Relaxed structures from a DFT study of SiH2(NEt2)2 adsorbed on bare AlN(10-10)

They can include metastable forms and reference structures, such as a clean host or a free molecule. Learned potentials proposed many of the starting structures, and made any amorphous part.

A slab (Al88C8H22N90Si), relaxed in r2SCAN+rVV10 with the first 88 atoms held:
209
Lattice="13.624 0 0 -4.8548 12.4616 0 0 0 33" pbc="T T F"
N 3.315 0.979 5
N 9.066 2.111 5
N 1.194 3.244 5
N 6.945 4.377 5
N -0.928 5.51 5
N 4.824 6.643 5
N 10.575 7.776 5
N 2.703 8.909 5
N 8.454 10.042 5
N 0.581 11.175 5
N 6.333 12.307 5
Al 12.464 1.041 5.201
Al 4.592 2.174 5.201
Al 10.343 3.307 5.201
Al 2.47 4.44 5.201
Al 8.222 5.573 5.201
Al 0.349 6.705 5.201
Al 6.101 7.838 5.201
Al -1.772 8.971 5.201
Al 3.979 10.104 5.201
Al -3.893 11.237 5.201
Al 1.858 12.37 5.201
N 0.442 0.414 5.84
Al 9.7 0.579 5.763
N 6.193 1.547 5.84
Al 1.828 1.712 5.763
N 11.944 2.68 5.84
Al 7.579 2.845 5.763
N 4.072 3.813 5.84
Al -0.294 3.978 5.763
N 9.823 4.946 5.84
Al 5.458 5.111 5.763
N 1.95 6.079 5.84
Al -2.415 6.244 5.763
N 7.702 7.212 5.84
Al 3.337 7.377 5.763
N -0.171 8.345 5.84
Al 9.088 8.509 5.763
N 5.581 9.477 5.84
Al 1.215 9.642 5.763
N -2.292 10.61 5.84
Al 6.967 10.775 5.763
N 3.459 11.743 5.84
Al -0.906 11.908 5.763
N 10.11 0.962 7.64
N 2.237 2.095 7.64
N 7.988 3.228 7.64
N 0.116 4.361 7.64
N 5.867 5.494 7.64
N -2.006 6.627 7.64
N 3.746 7.759 7.64
N 9.497 8.892 7.64
N 1.625 10.025 7.64
N 7.376 11.158 7.64
N -0.497 12.291 7.64
Al 5.735 1.119 7.68
Al 11.487 2.252 7.68
Al 3.614 3.384 7.68
Al 9.365 4.517 7.68
Al 1.493 5.65 7.68
Al 7.244 6.783 7.68
Al -0.628 7.916 7.68
Al 5.123 9.049 7.68
Al -2.75 10.182 7.68
Al 3.002 11.315 7.68
Al 8.753 12.447 7.68
N 7.236 0.398 8.535
Al 2.873 0.565 8.512
N 12.988 1.531 8.535
Al 8.625 1.698 8.512
N 5.115 2.664 8.535
Al 0.752 2.831 8.512
N 10.866 3.797 8.535
Al 6.503 3.964 8.512
N 2.994 4.929 8.535
Al -1.369 5.096 8.512
N 8.745 6.062 8.535
Al 4.382 6.229 8.512
N 0.872 7.195 8.535
Al 10.133 7.362 8.512
N 6.624 8.328 8.535
Al 2.261 8.495 8.512
N -1.249 9.461 8.535
Al 8.012 9.628 8.512
N 4.503 10.594 8.535
Al 0.14 10.761 8.512
N -3.37 11.727 8.535
Al 5.891 11.894 8.512
N 3.304 0.969 10.316
Al 12.563 1.126 10.343
N 9.057 2.092 10.323
Al 4.688 2.267 10.341
N 1.18 3.224 10.329
Al 10.444 3.395 10.345
N 6.931 4.36 10.322
Al 2.563 4.531 10.346
N -0.946 5.498 10.329
Al 8.319 5.665 10.348
N 4.804 6.628 10.32
Al 0.442 6.798 10.349
N 10.552 7.769 10.328
Al 6.195 7.927 10.344
N 2.682 8.895 10.323
Al -1.683 9.063 10.344
N 8.441 10.026 10.315
Al 4.079 10.191 10.347
N 0.556 11.164 10.328
Al -3.805 11.319 10.33
N 6.327 12.283 10.326
Al 1.954 12.455 10.342
N 0.441 0.389 11.218
Al 9.68 0.544 11.174
N 6.173 1.526 11.209
Al 1.823 1.684 11.197
N 11.93 2.656 11.22
Al 7.554 2.814 11.169
N 4.049 3.795 11.215
Al -0.32 3.951 11.178
N 9.808 4.924 11.212
Al 5.429 5.087 11.174
N 1.927 6.062 11.222
Al 11.174 6.227 11.185
N 7.675 7.191 11.21
Al 3.309 7.352 11.178
N -0.199 8.331 11.225
Al 9.04 8.489 11.204
N 5.557 9.452 11.215
Al 1.182 9.618 11.175
N -2.318 10.61 11.224
Al 6.947 10.725 11.197
N 3.44 11.724 11.215
Al -0.938 11.904 11.196
Al 13.593 0.018 13.022
N 10.134 0.97 13.021
N 2.26 2.091 13.025
N 8.009 3.235 13.008
N 0.134 4.38 13.024
N 5.883 5.514 13.007
N -1.996 6.653 13.037
N 3.767 7.778 13.014
N 9.507 8.914 13.014
N 1.64 10.044 13.015
Al -2.721 10.166 13.033
N 7.403 11.161 13.004
N -0.499 12.315 13.024
Al 5.762 1.14 13.072
Al 11.516 2.272 13.095
Al 3.636 3.411 13.085
Al 9.389 4.54 13.082
Al 1.52 5.681 13.101
Al 7.267 6.832 13.088
Al -0.606 7.947 13.104
Al 5.18 9.066 13.098
Al 3.034 11.334 13.089
Al 8.528 1.597 13.643
Al 0.668 2.74 13.649
Al 6.41 3.878 13.634
Al 0.045 10.686 13.646
Al 5.805 11.782 13.644
Al -1.473 5.008 13.652
Al 4.289 6.142 13.653
Al 10.017 7.284 13.682
Al 2.171 8.409 13.651
N 5.133 2.679 13.842
N 8.746 6.061 13.831
N 7.246 0.407 13.852
Al 2.884 0.572 13.903
N 13.016 1.534 13.853
N 10.88 3.805 13.859
N 3.01 4.944 13.864
N 0.887 7.218 13.867
N 6.655 8.35 13.876
N -1.243 9.496 13.866
Al 7.973 9.583 13.896
N 4.515 10.598 13.856
N -3.377 11.724 13.913
H -2.878 8.678 15.625
Si -3.599 11.607 15.65
H 9.478 7.334 15.673
N 8.526 10.259 15.688
H 7.215 11.899 15.659
N 2.848 0.577 15.812
H 5.539 1.331 15.86
H 1.451 2.12 15.918
H 6.407 10.316 15.899
H -0.558 11.548 15.989
H 3.113 2.65 16.197
C 9.944 8.19 16.195
C 7.273 10.931 16.183
H 0.397 0.156 16.295
C 2.397 1.849 16.416
H -2.751 10.717 16.475
C -0.873 12.445 16.548
C 8.848 9.158 16.641
C 5.178 0.889 16.787
H 7.932 8.587 16.829
H 10.425 7.742 17.066
H 5.987 0.308 17.233
H 4.933 1.702 17.471
H -1.235 12.041 17.503
H 9.158 9.601 17.591
C 7.184 11.229 17.675
C 2.107 1.789 17.91
H 6.293 11.836 17.85
H 8.046 11.791 18.035
H 1.394 0.998 18.144
H 1.678 2.739 18.234
H 7.084 10.322 18.27
H 3.01 1.619 18.494

A slab (Al88C8H22N90Si), relaxed in r2SCAN+rVV10 with the first 88 atoms held:
209
Lattice="13.624 0 0 -4.8548 12.4616 0 0 0 33" pbc="T T F"
N 3.315 0.979 5
N 9.066 2.111 5
N 1.194 3.244 5
N 6.945 4.377 5
N -0.928 5.51 5
N 4.824 6.643 5
N 10.575 7.776 5
N 2.703 8.909 5
N 8.454 10.042 5
N 0.581 11.175 5
N 6.333 12.307 5
Al 12.464 1.041 5.201
Al 4.592 2.174 5.201
Al 10.343 3.307 5.201
Al 2.47 4.44 5.201
Al 8.222 5.573 5.201
Al 0.349 6.705 5.201
Al 6.101 7.838 5.201
Al -1.772 8.971 5.201
Al 3.979 10.104 5.201
Al -3.893 11.237 5.201
Al 1.858 12.37 5.201
N 0.442 0.414 5.84
Al 9.7 0.579 5.763
N 6.193 1.547 5.84
Al 1.828 1.712 5.763
N 11.944 2.68 5.84
Al 7.579 2.845 5.763
N 4.072 3.813 5.84
Al -0.294 3.978 5.763
N 9.823 4.946 5.84
Al 5.458 5.111 5.763
N 1.95 6.079 5.84
Al -2.415 6.244 5.763
N 7.702 7.212 5.84
Al 3.337 7.377 5.763
N -0.171 8.345 5.84
Al 9.088 8.509 5.763
N 5.581 9.477 5.84
Al 1.215 9.642 5.763
N -2.292 10.61 5.84
Al 6.967 10.775 5.763
N 3.459 11.743 5.84
Al -0.906 11.908 5.763
N 10.11 0.962 7.64
N 2.237 2.095 7.64
N 7.988 3.228 7.64
N 0.116 4.361 7.64
N 5.867 5.494 7.64
N -2.006 6.627 7.64
N 3.746 7.759 7.64
N 9.497 8.892 7.64
N 1.625 10.025 7.64
N 7.376 11.158 7.64
N -0.497 12.291 7.64
Al 5.735 1.119 7.68
Al 11.487 2.252 7.68
Al 3.614 3.384 7.68
Al 9.365 4.517 7.68
Al 1.493 5.65 7.68
Al 7.244 6.783 7.68
Al -0.628 7.916 7.68
Al 5.123 9.049 7.68
Al -2.75 10.182 7.68
Al 3.002 11.315 7.68
Al 8.753 12.447 7.68
N 7.236 0.398 8.535
Al 2.873 0.565 8.512
N 12.988 1.531 8.535
Al 8.625 1.698 8.512
N 5.115 2.664 8.535
Al 0.752 2.831 8.512
N 10.866 3.797 8.535
Al 6.503 3.964 8.512
N 2.994 4.929 8.535
Al -1.369 5.096 8.512
N 8.745 6.062 8.535
Al 4.382 6.229 8.512
N 0.872 7.195 8.535
Al 10.133 7.362 8.512
N 6.624 8.328 8.535
Al 2.261 8.495 8.512
N -1.249 9.461 8.535
Al 8.012 9.628 8.512
N 4.503 10.594 8.535
Al 0.14 10.761 8.512
N -3.37 11.727 8.535
Al 5.891 11.894 8.512
N 3.309 0.955 10.328
Al 12.559 1.128 10.344
N 9.053 2.102 10.317
Al 4.69 2.26 10.345
N 1.184 3.227 10.323
Al 10.44 3.397 10.342
N 6.932 4.355 10.329
Al 2.571 4.528 10.348
N -0.941 5.492 10.322
Al 8.315 5.663 10.344
N 4.807 6.629 10.326
Al 0.447 6.796 10.346
N 10.557 7.761 10.32
Al 6.194 7.931 10.347
N 2.679 8.902 10.328
Al -1.676 9.059 10.344
N 8.434 10.03 10.323
Al 4.07 10.196 10.343
N 0.566 11.161 10.318
Al -3.796 11.326 10.345
N 6.308 12.297 10.328
Al 1.946 12.454 10.332
N 0.421 0.396 11.217
Al 9.668 0.576 11.197
N 6.189 1.521 11.225
Al 1.805 1.679 11.175
N 11.925 2.659 11.214
Al 7.571 2.815 11.199
N 4.057 3.789 11.223
Al -0.319 3.947 11.173
N 9.802 4.928 11.211
Al 5.432 5.083 11.178
N 1.934 6.058 11.218
Al 11.183 6.218 11.173
N 7.679 7.194 11.218
Al 3.304 7.356 11.177
N -0.194 8.32 11.209
Al 9.058 8.484 11.175
N 5.555 9.462 11.22
Al 1.167 9.623 11.202
N -2.315 10.588 11.208
Al 6.933 10.752 11.175
N 3.432 11.742 11.218
Al -0.927 11.861 11.202
N 10.102 0.986 13.022
Al 5.719 1.152 13.037
N 2.258 2.109 13.021
N 8.008 3.228 13.028
N 0.139 4.373 13.013
N 5.887 5.514 13.022
N -1.983 6.644 13.007
N 3.762 7.782 13.023
N 9.517 8.913 13.009
N 1.631 10.049 13.016
N 7.389 11.179 13.017
Al 3.032 11.296 13.026
N -0.474 12.298 13.021
Al 0.013 0.007 13.092
Al 11.509 2.269 13.082
Al 3.643 3.407 13.1
Al 9.388 4.544 13.075
Al 1.52 5.677 13.094
Al 7.275 6.814 13.097
Al -0.601 7.964 13.088
Al 5.149 9.079 13.098
Al -2.696 10.201 13.08
Al 2.78 0.461 13.645
Al 0.653 2.733 13.65
Al -1.464 5.006 13.636
Al 10.046 7.278 13.647
Al 2.151 8.412 13.649
Al 7.921 9.542 13.649
Al 6.417 3.875 13.652
Al 4.283 6.141 13.653
Al 5.792 11.82 13.65
N 10.881 3.81 13.841
N -1.224 9.481 13.848
N 7.227 0.391 13.903
N 12.997 1.54 13.86
Al 8.628 1.706 13.904
N 5.142 2.67 13.862
N 3.01 4.941 13.862
N 8.767 6.079 13.854
N 0.882 7.206 13.855
N 6.639 8.349 13.863
N 4.508 10.622 13.852
Al 0.091 10.716 13.906
N -3.356 11.73 13.853
Si 7.079 0.178 15.638
N 0.735 11.265 15.702
N 8.643 1.657 15.808
H 2.193 9.772 15.831
H 10.069 0.14 15.904
H 9.604 4.28 15.872
H -2.016 10.53 15.923
H 4.118 0.271 15.961
H 7.271 3.219 15.998
H 0.545 9.19 16.137
H 10.732 1.754 16.193
C 1.245 10.009 16.339
H 3.166 11.695 16.266
H 6.261 1.119 16.431
C 9.875 1.103 16.407
C -0.384 11.844 16.508
C 8.14 2.83 16.554
C 9.137 3.949 16.798
C -1.553 10.925 16.824
H 8.623 4.799 17.252
H -1.248 10.081 17.444
H -2.301 11.496 17.379
H 0.023 12.253 17.439
H 7.71 2.494 17.506
H 9.931 3.636 17.479
C 1.538 10.078 17.832
C 9.793 0.807 17.899
H 8.947 0.159 18.13
H 1.992 9.137 18.145
H 2.235 10.881 18.072
H 10.705 0.301 18.219
H 0.635 10.222 18.423
H 9.695 1.718 18.49

A slab (Al88C8H22N90Si), relaxed in r2SCAN+rVV10 with the first 88 atoms held:
209
Lattice="13.624 0 0 -4.8548 12.4616 0 0 0 33" pbc="T T F"
N 3.315 0.979 5
N 9.066 2.111 5
N 1.194 3.244 5
N 6.945 4.377 5
N -0.928 5.51 5
N 4.824 6.643 5
N 10.575 7.776 5
N 2.703 8.909 5
N 8.454 10.042 5
N 0.581 11.175 5
N 6.333 12.307 5
Al 12.464 1.041 5.201
Al 4.592 2.174 5.201
Al 10.343 3.307 5.201
Al 2.47 4.44 5.201
Al 8.222 5.573 5.201
Al 0.349 6.705 5.201
Al 6.101 7.838 5.201
Al -1.772 8.971 5.201
Al 3.979 10.104 5.201
Al -3.893 11.237 5.201
Al 1.858 12.37 5.201
N 0.442 0.414 5.84
Al 9.7 0.579 5.763
N 6.193 1.547 5.84
Al 1.828 1.712 5.763
N 11.944 2.68 5.84
Al 7.579 2.845 5.763
N 4.072 3.813 5.84
Al -0.294 3.978 5.763
N 9.823 4.946 5.84
Al 5.458 5.111 5.763
N 1.95 6.079 5.84
Al -2.415 6.244 5.763
N 7.702 7.212 5.84
Al 3.337 7.377 5.763
N -0.171 8.345 5.84
Al 9.088 8.509 5.763
N 5.581 9.477 5.84
Al 1.215 9.642 5.763
N -2.292 10.61 5.84
Al 6.967 10.775 5.763
N 3.459 11.743 5.84
Al -0.906 11.908 5.763
N 10.11 0.962 7.64
N 2.237 2.095 7.64
N 7.988 3.228 7.64
N 0.116 4.361 7.64
N 5.867 5.494 7.64
N -2.006 6.627 7.64
N 3.746 7.759 7.64
N 9.497 8.892 7.64
N 1.625 10.025 7.64
N 7.376 11.158 7.64
N -0.497 12.291 7.64
Al 5.735 1.119 7.68
Al 11.487 2.252 7.68
Al 3.614 3.384 7.68
Al 9.365 4.517 7.68
Al 1.493 5.65 7.68
Al 7.244 6.783 7.68
Al -0.628 7.916 7.68
Al 5.123 9.049 7.68
Al -2.75 10.182 7.68
Al 3.002 11.315 7.68
Al 8.753 12.447 7.68
N 7.236 0.398 8.535
Al 2.873 0.565 8.512
N 12.988 1.531 8.535
Al 8.625 1.698 8.512
N 5.115 2.664 8.535
Al 0.752 2.831 8.512
N 10.866 3.797 8.535
Al 6.503 3.964 8.512
N 2.994 4.929 8.535
Al -1.369 5.096 8.512
N 8.745 6.062 8.535
Al 4.382 6.229 8.512
N 0.872 7.195 8.535
Al 10.133 7.362 8.512
N 6.624 8.328 8.535
Al 2.261 8.495 8.512
N -1.249 9.461 8.535
Al 8.012 9.628 8.512
N 4.503 10.594 8.535
Al 0.14 10.761 8.512
N -3.37 11.727 8.535
Al 5.891 11.894 8.512
Al 6.81 0.001 10.34
N 3.302 0.96 10.327
Al 12.564 1.131 10.345
N 9.054 2.093 10.321
Al 4.686 2.266 10.344
N 1.179 3.229 10.329
Al 10.441 3.398 10.347
N 6.927 4.362 10.321
Al 2.563 4.532 10.348
N -0.95 5.501 10.325
Al 8.318 5.662 10.347
N 4.804 6.631 10.321
Al 0.435 6.799 10.349
N 10.56 7.758 10.314
Al 6.199 7.927 10.346
N 2.676 8.9 10.328
Al -1.686 9.05 10.331
N 8.448 10.016 10.327
Al 4.074 10.193 10.344
N 0.568 11.168 10.314
Al -3.795 11.321 10.344
N 6.322 12.29 10.324
N 0.426 0.393 11.214
Al 9.677 0.552 11.174
N 6.178 1.532 11.212
Al 1.806 1.683 11.186
N 11.927 2.658 11.22
Al 7.558 2.824 11.174
N 4.05 3.797 11.221
Al -0.326 3.957 11.179
N 9.797 4.918 11.213
Al 5.431 5.088 11.176
N 1.924 6.066 11.223
Al 11.16 6.221 11.201
N 7.676 7.187 11.213
Al 3.304 7.352 11.171
N -0.204 8.347 11.237
Al 9.068 8.456 11.202
N 5.559 9.46 11.217
Al 1.177 9.639 11.188
N -2.292 10.579 11.219
Al 6.947 10.741 11.175
N 3.44 11.726 11.216
Al -0.918 11.882 11.191
N 10.125 0.971 13.02
N 2.265 2.115 13.034
N 8.012 3.235 13.012
N 0.135 4.383 13.025
N 5.886 5.515 13.009
N -1.996 6.643 13.001
N 3.761 7.783 13.01
N 9.523 8.887 13.01
N 1.617 10.053 13.012
Al -2.777 10.214 13.023
N 7.398 11.166 13.021
N -0.474 12.303 13.007
Al 0.015 0.007 13.084
Al 5.764 1.154 13.067
Al 11.513 2.276 13.097
Al 3.646 3.422 13.097
Al 9.393 4.563 13.099
Al 1.517 5.683 13.102
Al 7.299 6.803 13.097
Al -0.614 7.898 13.057
Al 5.155 9.072 13.091
Al 3.028 11.335 13.077
Al 8.52 1.598 13.65
Al -1.478 5.016 13.649
Al 4.293 6.148 13.649
Al 2.163 8.421 13.627
Al 7.925 9.514 13.643
Al 5.794 11.792 13.65
Al 2.8 0.481 13.69
Al 0.654 2.74 13.652
Al 6.424 3.887 13.654
N -3.339 11.738 13.822
N 7.235 0.398 13.87
N 13.006 1.537 13.859
N 5.143 2.686 13.86
N 10.881 3.807 13.857
N 3.011 4.957 13.867
N 8.762 6.073 13.861
N 0.88 7.232 13.859
Al 10.09 7.298 13.937
N 6.634 8.334 13.859
N 4.508 10.603 13.864
Al 0.148 10.794 13.856
N -1.262 9.492 13.953
H 4.11 1.14 15.329
H -2.855 7.821 15.35
H 9.533 10.001 15.415
Si -1.314 9.403 15.691
H 1.459 9.074 15.759
N 0.144 10.708 15.829
H 2.262 10.666 15.878
H -2.036 12.38 15.91
C 3.743 0.471 16.13
H -0.615 8.241 16.276
C 1.43 10.058 16.253
H 5.81 0.048 16.522
C 9.66 10.079 16.497
C -0.004 11.986 16.588
N -2.523 10.033 16.741
H 9.28 11.08 16.741
H 3.496 1.161 16.939
H 7.799 9.061 16.866
H 9.212 8.015 16.993
C 8.835 9.015 17.21
H -0.181 11.749 17.638
C 1.61 9.795 17.739
H 2.578 9.312 17.883
H 0.844 9.123 18.127
H -1.086 9.919 18.248
C -2.174 9.965 18.164
H 8.827 9.159 18.292
H 1.614 10.711 18.328
H -2.543 9.03 18.61
H -2.336 12.094 18.559
C -2.685 11.148 18.975
H -3.775 11.177 19
H -2.333 11.073 20.006

The free adsorbate (C8H22N2Si), relaxed in r2SCAN+rVV10:
33
C8H22N2Si
Si 0.273 -0.065 -1.32
H -0.388 0.769 -2.362
H 1.262 -0.999 -1.929
C 0.256 1.466 1.987
C 0.592 1.9 0.564
N 1.22 0.851 -0.229
C 2.654 0.69 -0.045
C 3.489 1.718 -0.801
H -0.465 0.648 1.97
H 1.148 1.123 2.514
H -0.173 2.294 2.556
H -0.329 2.216 0.06
H 1.239 2.785 0.585
H 2.891 0.738 1.026
H 2.934 -0.314 -0.376
H 3.225 2.736 -0.512
H 3.326 1.621 -1.876
H 4.553 1.579 -0.599
C -3.217 0.141 0.106
C -2.439 -0.678 -0.918
N -1.04 -0.867 -0.565
C -0.77 -1.867 0.46
C -0.824 -3.301 -0.057
H -2.793 1.143 0.194
H -3.192 -0.321 1.095
H -4.265 0.236 -0.188
H -2.925 -1.652 -1.056
H -2.483 -0.177 -1.888
H 0.223 -1.667 0.877
H -1.471 -1.747 1.295
H -1.807 -3.54 -0.466
H -0.086 -3.448 -0.847
H -0.617 -4.011 0.746
